Relaxed structures: F-43m TiPtGe(110) on F-43m TiNiSn(110)

1 cell of TiPtGe(110) on 1 of TiNiSn(110), with [1-10] along [1-10]; the film is strained by −0.7% and −0.7% in the plane and +0.7% along its normal. The learned potential PET-MAD placed the film on the substrate, for up to three pairs of terminations. DFT then relaxed up to 6 Å on each side of the interface, with the rest of the substrate held and the rest of the film rigid, and the same atoms of each slab alone.

The interface (11 Ge, 11 Ni, 11 Pt, 11 Sn and 22 Ti atoms), relaxed in r2SCAN+rVV10:
66
Lattice="4.1671 0 0 0 5.8931 0 0 0 57.6" pbc="T T F"
Sn 0.001 2.871 6.708
Ni 2.085 4.353 6.983
Ti 0.001 5.792 6.995
Ni 0 1.463 8.931
Ti 2.086 2.945 8.9
Sn 2.084 0.012 8.97
Ti 0.001 0.003 11.028
Sn 0 2.948 11.007
Ni 2.084 4.418 11.026
Sn 2.084 0 13.091
Ni 0 1.473 13.091
Ti 2.084 2.947 13.091
Ti 0 0 15.175
Sn 0 2.947 15.175
Ni 2.084 4.42 15.175
Sn 2.084 0 17.259
Ni 0 1.473 17.259
Ti 2.084 2.947 17.259
Ti 0 0 19.342
Sn 0 2.947 19.342
Ni 2.084 4.42 19.342
Sn 2.084 0 21.425
Ni 0 1.473 21.425
Ti 2.084 2.947 21.425
Ti 0 0.002 23.505
Sn 0 2.951 23.498
Ni 2.084 4.421 23.506
Sn 2.084 0.006 25.589
Ni 0.001 1.473 25.57
Ti 2.084 2.953 25.569
Sn 0 2.988 27.6
Ni 2.084 4.46 27.707
Ti 0.001 5.875 27.675
Ge 2.084 5.834 29.692
Pt 0 1.442 29.792
Ti 2.084 2.971 29.756
Ge 0.001 2.928 31.867
Pt 2.084 4.411 31.86
Ti 0 5.884 31.868
Pt 0 1.465 33.975
Ti 2.084 2.947 33.972
Ge 2.084 5.875 33.971
Ge 0 2.929 36.082
Pt 2.085 4.41 36.08
Ti 0.001 5.891 36.08
Pt 0.001 1.463 38.193
Ti 2.084 2.944 38.193
Ge 2.084 5.876 38.195
Ge 0 2.929 40.308
Pt 2.085 4.41 40.306
Ti 0.001 5.891 40.306
Pt 0.001 1.463 42.42
Ti 2.084 2.944 42.419
Ge 2.084 5.876 42.421
Ge 0 2.929 44.534
Pt 2.085 4.41 44.533
Ti 0.001 5.891 44.532
Pt 4.166 1.47 46.645
Ti 2.084 2.945 46.627
Ge 2.083 5.881 46.631
Ge 4.167 2.953 48.726
Pt 2.083 4.397 48.721
Ti 0 5.879 48.767
Pt 4.166 1.446 50.732
Ti 2.084 2.941 50.816
Ge 2.078 5.865 50.915

The strained slab of F-43m TiPtGe(110) alone (11 Ge, 11 Pt and 11 Ti atoms), relaxed in r2SCAN+rVV10:
33
Lattice="4.1671 0 0 0 5.8931 0 0 0 34.56" pbc="T T F"
Ge 2.083 5.857 6.662
Ti 2.083 3.004 6.771
Pt 4.167 1.503 6.851
Ti 0 5.887 8.809
Ge 0 2.955 8.86
Pt 2.084 4.386 8.862
Pt 0 1.47 10.95
Ti 2.084 2.938 10.958
Ge 2.084 5.88 10.95
Ti 0.001 0.001 13.058
Ge 0 2.933 13.06
Pt 2.085 4.413 13.058
Pt 0.001 1.467 15.171
Ti 2.084 2.948 15.171
Ge 2.084 5.879 15.173
Ti 0.001 0.001 17.284
Ge 0 2.933 17.286
Pt 2.085 4.413 17.285
Pt 0.001 1.467 19.398
Ti 2.084 2.948 19.397
Ge 2.084 5.879 19.399
Ti 0.001 0.001 21.511
Ge 0 2.933 21.512
Pt 2.085 4.413 21.511
Pt 4.166 1.474 23.623
Ti 2.084 2.949 23.605
Ge 2.083 5.884 23.609
Ge 4.167 2.956 25.704
Pt 2.083 4.401 25.699
Ti 0 5.882 25.745
Pt 4.166 1.45 27.71
Ti 2.084 2.945 27.794
Ge 2.078 5.868 27.893
